Relaxed point defects in In4GeSe4 (Pa-3)

Each is one defect in a periodic cell, named by the atoms that it adds and removes. Nearby atoms may have rearranged, and its site needn't be the most stable one. Unless it was free, the lattice is the bulk crystal's, which may come from another functional.

One interstitial B atom (BGe8In32Se32, charge +1), loosely relaxed in r2SCAN:
73
Lattice="12.6857 0 0 0 12.6857 0 0 0 12.6857" pbc="T T T"
In 8.596 6.041 0.094
In 7.005 9.297 0.445
In 11.916 2.843 0.628
In 9.977 11.382 0.729
Se 9.565 8.558 0.937
Se 7.42 11.882 0.865
Ge 1.279 1.284 1.308
Se 9.317 2.795 1.299
Se 11.495 5.405 1.292
Ge 5.121 7.605 1.268
B 9.588 4.817 1.695
Se 5.47 3.122 2.056
Se 1.003 9.417 2.14
In 2.88 2.823 2.757
In 6.026 5.594 2.826
In 3.585 9.122 2.823
In 0.557 11.93 2.838
Se 4.276 11.717 3.03
Se 2.228 5.411 3.085
Se 10.592 11.681 3.247
In 6.926 11.95 3.444
Se 8.711 5.378 3.455
In 9.916 9.059 3.618
In 12.352 5.55 3.743
In 9.257 2.793 4.027
Se 7.323 9.439 4.142
Se 11.896 3.005 4.324
Ge 7.582 1.154 5.18
Ge 11.485 7.595 5.162
Se 3.064 2.108 5.334
Se 5.477 5.297 5.368
Se 3.324 8.463 5.418
Se 0.981 11.726 5.409
In 3.555 12.165 5.537
In 2.915 5.818 5.616
In 5.561 2.726 5.827
In 0.801 9.159 5.864
In 7.094 9.934 6.783
In 12.023 3.493 6.941
In 9.89 6.831 7.129
Se 7.321 7.356 7.087
In 9.13 0.449 7.2
Se 9.474 4.184 7.239
Se 9.631 10.52 7.258
Se 11.696 0.929 7.377
Ge 1.322 5.086 7.634
Ge 5.045 11.413 7.591
Se 5.342 3.213 8.441
Se 0.878 9.601 8.502
In 3.46 9.95 9.112
In 5.788 0.717 9.167
In 2.778 3.523 9.159
In 0.528 7.07 9.215
Se 2.057 0.953 9.437
Se 4.028 7.348 9.37
In 6.64 7.166 9.561
Se 8.422 0.909 9.691
Se 10.541 7.206 9.654
In 9.059 3.502 9.801
In 9.902 9.798 9.818
In 12.118 0.794 9.944
Se 7.288 9.572 10.475
Se 11.604 3.286 10.672
Ge 7.205 5.024 10.865
Ge 11.495 11.297 11.306
Se 5.307 0.924 11.734
Se 2.957 4.206 11.747
Se 3.278 10.533 11.719
Se 0.915 7.187 11.819
In 2.745 0.479 11.938
In 3.523 6.831 11.941
In 5.458 3.496 12.101
In 0.794 9.773 12.174

One interstitial B atom (BGe8In32Se32, charge +2, atomic moments summing to 0.6 μB), loosely relaxed in r2SCAN:
73
Lattice="12.6857 0 0 0 12.6857 0 0 0 12.6857" pbc="T T T"
In 6.957 9.31 0.464
In 11.93 2.729 0.558
In 9.975 11.463 0.709
Se 7.411 11.88 0.884
Se 9.539 8.594 0.987
Se 9.301 2.695 1.202
Se 11.493 5.325 1.229
Ge 1.3 1.241 1.318
Ge 5.066 7.632 1.265
B 9.633 4.642 1.654
Se 5.435 3.087 2.1
Se 0.968 9.406 2.153
In 2.832 2.82 2.792
In 5.92 5.594 2.764
In 3.553 9.139 2.829
In 0.554 11.911 2.856
Se 4.252 11.736 3.033
Se 2.177 5.414 3.07
Se 10.577 11.726 3.232
Se 8.665 5.379 3.278
In 6.898 11.974 3.461
In 12.311 5.607 3.743
In 9.898 9.132 3.685
In 9.241 2.788 3.972
Se 7.304 9.459 4.155
Se 11.857 3.048 4.278
Ge 7.568 1.19 5.18
Ge 11.463 7.637 5.19
Se 5.463 5.346 5.327
Se 3.071 2.134 5.367
Se 3.316 8.47 5.417
Se 0.984 11.733 5.42
In 2.891 5.835 5.606
In 3.559 12.184 5.552
In 5.567 2.789 5.842
In 0.808 9.171 5.884
In 7.077 9.914 6.804
In 12.023 3.485 6.917
In 9.135 0.451 7.181
Se 9.477 4.181 7.241
In 9.883 6.825 7.157
Se 7.312 7.337 7.153
Se 9.617 10.512 7.268
Se 11.701 0.925 7.357
Ge 1.319 5.07 7.633
Ge 5.041 11.41 7.602
Se 5.372 3.243 8.472
Se 0.886 9.578 8.523
In 3.472 9.925 9.119
In 5.786 0.724 9.16
In 2.793 3.525 9.167
In 0.523 7.047 9.224
Se 2.084 0.949 9.432
Se 4.055 7.323 9.387
In 6.661 7.147 9.636
Se 8.432 0.888 9.681
Se 10.529 7.227 9.692
In 9.106 3.458 9.792
In 9.883 9.827 9.831
In 12.152 0.772 9.917
Se 7.279 9.569 10.503
Se 11.646 3.275 10.64
Ge 7.301 4.982 10.959
Ge 11.504 11.302 11.304
Se 5.322 0.916 11.73
Se 3.272 10.53 11.725
Se 3 4.196 11.757
Se 0.902 7.184 11.828
In 2.762 0.475 11.931
In 3.506 6.827 11.947
In 5.487 3.472 12.164
In 0.793 9.777 12.186
In 8.923 6.195 12.64

One interstitial Co atom (CoGe8In32Se32, charge +3, atomic moments summing to 2 μB), loosely relaxed in r2SCAN:
73
Lattice="12.6857 0 0 0 12.6857 0 0 0 12.6857" pbc="T T T"
In 7.042 9.224 0.49
In 9.893 12.074 0.673
Se 11.652 5.304 0.841
In 12.114 2.679 0.942
Se 9.446 2.128 1.002
In 9.022 6.077 0.976
Se 9.611 8.587 0.971
Se 7.317 11.784 0.954
Ge 5.055 7.665 1.286
Ge 1.474 1.13 1.388
Se 0.934 9.365 2.133
Se 5.452 3.119 2.169
In 5.784 5.656 2.842
In 3.525 9.166 2.812
In 2.887 2.793 2.87
In 0.532 11.85 2.87
Se 2.118 5.375 3.048
Se 4.197 11.754 3.078
Se 10.554 11.819 3.22
Se 8.435 5.483 3.416
In 12.174 5.679 3.49
In 6.82 11.962 3.533
In 9.094 2.883 3.612
In 9.876 9.256 3.594
Se 11.717 3.145 4.132
Se 7.293 9.453 4.209
Ge 11.42 7.692 5.04
Ge 7.601 1.288 5.069
Se 3.092 2.141 5.443
Se 5.357 5.414 5.422
Se 3.262 8.467 5.388
Se 0.946 11.745 5.431
In 2.764 5.854 5.589
In 3.529 12.175 5.602
In 5.608 2.835 5.876
In 0.771 9.178 5.873
In 11.981 3.51 6.839
In 7.056 9.858 6.859
In 9.155 0.454 7.045
In 9.894 6.895 7.043
Se 9.426 4.237 7.131
Se 11.715 0.96 7.309
Se 7.308 7.269 7.305
Se 9.602 10.507 7.261
Ge 1.28 5.072 7.632
Ge 5.034 11.378 7.627
Se 5.417 3.261 8.512
Se 0.965 9.575 8.507
In 5.794 0.723 9.139
In 2.827 3.578 9.17
In 0.503 7.07 9.179
In 3.554 9.833 9.163
Se 2.098 1.001 9.444
Se 4.272 7.257 9.456
Se 8.446 0.909 9.563
In 9.087 3.458 9.595
Se 10.537 7.26 9.58
In 9.913 9.85 9.844
In 12.155 0.748 9.881
In 6.916 7.047 9.908
Se 7.331 9.575 10.536
Se 11.651 3.265 10.628
Ge 7.687 4.989 11.449
Ge 11.455 11.368 11.364
Se 5.398 0.923 11.729
Se 3.275 10.533 11.744
Se 3.125 4.203 11.762
Se 0.969 7.26 11.75
In 2.83 0.477 11.905
In 3.548 6.841 11.953
In 5.618 3.484 12.198
Co 9.899 4.004 12.2
In 0.774 9.833 12.181

One interstitial Co atom (CoGe8In32Se32, charge +1, atomic moments summing to 1.9 μB), loosely relaxed in r2SCAN:
73
Lattice="12.6857 0 0 0 12.6857 0 0 0 12.6857" pbc="T T T"
Co 1.436 5.437 0.385
In 11.932 2.728 0.521
In 7.145 9.188 0.521
In 9.164 5.887 0.674
In 9.866 12.174 0.757
Se 9.408 2.124 0.948
Se 11.767 5.317 1.033
Se 9.662 8.489 0.959
Se 7.299 11.751 0.953
Ge 1.287 1.219 1.282
Ge 5.143 7.668 1.333
Se 5.427 3.101 2.125
Se 0.974 9.384 2.145
In 2.848 2.737 2.772
In 5.896 5.613 2.816
In 3.571 9.189 2.81
In 0.513 11.903 2.837
Se 2.089 5.344 2.861
Se 4.222 11.764 3.096
Se 8.541 5.396 3.209
Se 10.563 11.722 3.266
In 9.155 2.796 3.532
In 6.868 11.95 3.529
In 12.156 5.571 3.631
In 9.887 9.14 3.564
Se 11.741 3.041 4.225
Se 7.301 9.436 4.22
Ge 7.627 1.285 5.069
Ge 11.402 7.634 5.121
Se 3.079 2.148 5.374
Se 5.385 5.387 5.364
Se 3.251 8.46 5.376
Se 0.958 11.739 5.405
In 2.824 5.841 5.493
In 3.528 12.186 5.616
In 5.597 2.818 5.836
In 0.746 9.175 5.852
In 11.89 3.496 6.854
In 7.083 9.884 6.862
In 9.14 0.505 7.103
In 9.84 6.862 7.121
Se 11.71 0.939 7.318
Se 9.394 4.22 7.296
Se 7.272 7.311 7.292
Se 9.601 10.552 7.302
Ge 1.249 5.043 7.522
Ge 5.052 11.405 7.644
Se 5.363 3.271 8.481
Se 0.959 9.593 8.494
In 2.761 3.526 9.078
In 0.497 7.064 9.073
In 5.812 0.754 9.171
In 3.543 9.862 9.175
Se 2.116 0.946 9.411
Se 4.212 7.268 9.477
Se 8.454 0.949 9.618
Se 10.563 7.285 9.626
In 12.167 0.754 9.881
In 9.145 3.522 9.877
In 6.853 7.109 9.856
In 9.893 9.878 9.884
Se 11.732 3.276 10.578
Se 7.31 9.606 10.568
Ge 7.625 5.083 11.363
Ge 11.391 11.424 11.412
Se 5.369 0.993 11.738
Se 3.023 4.189 11.748
Se 0.982 7.364 11.659
Se 3.262 10.562 11.754
In 2.811 0.518 11.924
In 3.585 6.943 12.019
In 5.619 3.553 12.19
In 0.737 9.944 12.232

One interstitial Co atom (CoGe8In32Se32, charge -1), relaxed in r2SCAN:
73
Lattice="12.6857 0 0 0 12.6857 0 0 0 12.6857" pbc="T T T"
Co 12.233 0.304 0.122
In 11.554 2.697 0.388
In 7.143 9.158 0.538
In 9.149 5.806 0.787
Se 8.959 2.321 1.043
Se 11.694 5.265 0.988
Se 9.64 8.448 0.979
Se 7.399 11.713 0.989
In 9.936 12.438 0.984
Ge 1.34 1.231 1.118
Ge 5.081 7.636 1.257
Se 5.323 3.074 2.115
Se 0.961 9.277 2.131
In 0.315 11.846 2.584
In 2.732 2.772 2.773
In 5.786 5.598 2.795
In 3.545 9.149 2.797
Se 2.081 5.354 3.068
Se 4.247 11.728 3.052
Se 8.42 5.494 3.319
Se 10.456 11.699 3.533
In 6.889 11.925 3.543
In 9.053 2.905 3.621
In 12.126 5.547 3.553
In 9.834 9.119 3.575
Se 11.668 3.041 4.247
Se 7.246 9.398 4.241
Ge 7.631 1.26 5.108
Ge 11.415 7.617 5.061
Se 0.922 11.733 5.23
Se 3.054 2.111 5.353
Se 5.364 5.371 5.366
Se 3.263 8.451 5.378
In 3.474 12.146 5.546
In 2.792 5.807 5.574
In 5.575 2.791 5.8
In 0.747 9.187 5.778
In 11.922 3.48 6.9
In 7.081 9.896 6.875
In 9.254 0.539 7.093
In 9.894 6.897 7.102
Se 9.402 4.256 7.231
Se 7.316 7.322 7.315
Se 9.603 10.572 7.324
Se 11.802 0.942 7.496
Ge 1.267 5.044 7.599
Ge 5.038 11.438 7.587
Se 5.42 3.302 8.43
Se 0.975 9.592 8.437
In 5.859 0.783 9.093
In 2.842 3.56 9.118
In 0.539 7.076 9.132
In 3.555 9.876 9.117
Se 2.184 0.996 9.356
Se 4.256 7.295 9.389
Se 8.491 1.005 9.577
Se 10.587 7.349 9.616
In 9.106 3.609 9.81
In 6.892 7.125 9.888
In 9.919 9.941 9.903
In 12.259 0.951 10.177
Se 11.665 3.557 10.468
Se 7.336 9.639 10.58
Ge 7.623 5.092 11.419
Ge 11.544 11.298 11.494
Se 5.515 0.916 11.676
Se 3.151 4.184 11.706
Se 1.013 7.155 11.704
Se 3.345 10.503 11.703
In 2.941 0.481 11.841
In 3.593 6.822 11.901
In 5.656 3.481 12.159
In 0.851 9.719 12.185

One interstitial Co atom (CoGe8In32Se32, atomic moments summing to 1 μB), loosely relaxed in r2SCAN:
73
Lattice="12.6857 0 0 0 12.6857 0 0 0 12.6857" pbc="T T T"
Co 12.284 0.27 0.119
In 11.608 2.726 0.426
In 7.135 9.144 0.539
In 9.165 5.813 0.77
Se 9.037 2.282 1.041
Se 11.718 5.287 0.994
Se 9.646 8.455 0.955
Se 7.379 11.709 0.965
In 9.908 12.399 0.956
Ge 1.357 1.266 1.176
Ge 5.075 7.627 1.262
Se 5.343 3.076 2.119
Se 0.969 9.314 2.096
In 0.37 11.837 2.664
In 2.771 2.83 2.804
In 5.8 5.601 2.805
In 3.554 9.151 2.798
Se 4.238 11.737 3.037
Se 2.089 5.386 3.075
Se 8.438 5.482 3.3
Se 10.492 11.706 3.469
In 6.877 11.935 3.526
In 9.071 2.899 3.63
In 12.132 5.552 3.565
In 9.84 9.111 3.553
Se 11.689 3.038 4.241
Se 7.26 9.41 4.228
Ge 7.62 1.264 5.098
Ge 11.408 7.622 5.064
Se 0.938 11.738 5.267
Se 3.049 2.115 5.358
Se 5.372 5.371 5.375
Se 3.261 8.464 5.376
In 3.503 12.152 5.541
In 2.804 5.82 5.588
In 5.572 2.795 5.812
In 0.744 9.18 5.788
In 11.93 3.487 6.886
In 7.088 9.891 6.861
In 9.211 0.539 7.105
In 9.882 6.892 7.1
Se 9.411 4.249 7.244
Se 7.308 7.321 7.31
Se 9.609 10.575 7.324
Se 11.777 0.934 7.448
Ge 1.272 5.045 7.605
Ge 5.05 11.432 7.585
Se 5.405 3.278 8.447
Se 0.971 9.604 8.439
In 5.848 0.763 9.122
In 2.833 3.562 9.137
In 0.537 7.087 9.124
In 3.561 9.852 9.085
Se 2.155 0.987 9.389
Se 4.24 7.273 9.397
Se 8.48 0.988 9.603
Se 10.581 7.343 9.618
In 9.084 3.593 9.815
In 6.876 7.114 9.88
In 9.863 9.908 9.887
In 12.23 0.933 10.078
Se 11.655 3.484 10.509
Se 7.305 9.633 10.579
Ge 7.619 5.092 11.419
Ge 11.503 11.294 11.468
Se 5.472 0.938 11.703
Se 3.114 4.191 11.726
Se 0.988 7.201 11.699
Se 3.375 10.505 11.684
In 2.914 0.447 11.859
In 3.566 6.828 11.914
In 0.888 9.767 12.145
In 5.628 3.507 12.159

One interstitial Co atom (CoGe8In32Se32, charge +2, atomic moments summing to 2.7 μB), loosely relaxed in r2SCAN:
73
Lattice="12.6857 0 0 0 12.6857 0 0 0 12.6857" pbc="T T T"
In 11.91 2.661 0.502
Co 1.331 5.484 0.454
In 7.169 9.196 0.519
In 9.073 5.911 0.663
In 9.86 12.165 0.763
Se 9.39 2.116 0.949
Se 7.295 11.754 0.943
Se 11.701 5.27 1.041
Se 9.684 8.477 0.957
Ge 1.285 1.204 1.295
Ge 5.164 7.681 1.332
Se 5.42 3.095 2.144
Se 0.973 9.383 2.159
In 2.844 2.718 2.789
In 5.887 5.609 2.814
In 3.573 9.198 2.801
Se 2.093 5.348 2.869
In 0.504 11.9 2.865
Se 4.219 11.771 3.08
Se 8.535 5.388 3.203
Se 10.557 11.717 3.271
In 9.153 2.785 3.537
In 6.864 11.949 3.522
In 12.151 5.575 3.649
In 9.875 9.136 3.567
Se 11.748 3.042 4.215
Se 7.29 9.434 4.209
Ge 7.624 1.278 5.076
Ge 11.406 7.647 5.125
Se 3.075 2.161 5.388
Se 5.378 5.39 5.363
Se 3.256 8.465 5.372
Se 0.968 11.738 5.426
In 2.835 5.859 5.561
In 3.538 12.196 5.601
In 5.599 2.819 5.848
In 0.752 9.176 5.863
In 11.873 3.47 6.848
In 7.091 9.88 6.852
In 9.139 0.489 7.104
In 9.872 6.844 7.133
Se 11.711 0.92 7.314
Se 9.39 4.211 7.301
Se 7.308 7.3 7.259
Se 9.611 10.538 7.296
Ge 1.226 5.016 7.536
Ge 5.072 11.431 7.623
Se 5.359 3.288 8.5
Se 0.949 9.572 8.518
In 2.758 3.511 9.076
In 0.48 7.044 9.074
In 3.539 9.908 9.134
In 5.816 0.766 9.172
Se 2.115 0.951 9.439
Se 4.241 7.311 9.35
Se 8.454 0.933 9.623
Se 10.571 7.271 9.658
In 6.879 7.107 9.811
In 12.161 0.746 9.876
In 9.141 3.5 9.877
In 9.892 9.872 9.875
Se 11.727 3.27 10.581
Se 7.314 9.592 10.563
Ge 7.59 5.067 11.331
Ge 11.375 11.421 11.409
Se 5.354 0.997 11.744
Se 1.104 7.365 11.683
Se 3.262 10.538 11.741
Se 3.018 4.333 11.757
In 2.809 0.491 11.943
In 3.759 7.027 11.887
In 5.606 3.537 12.224
In 0.731 9.977 12.266
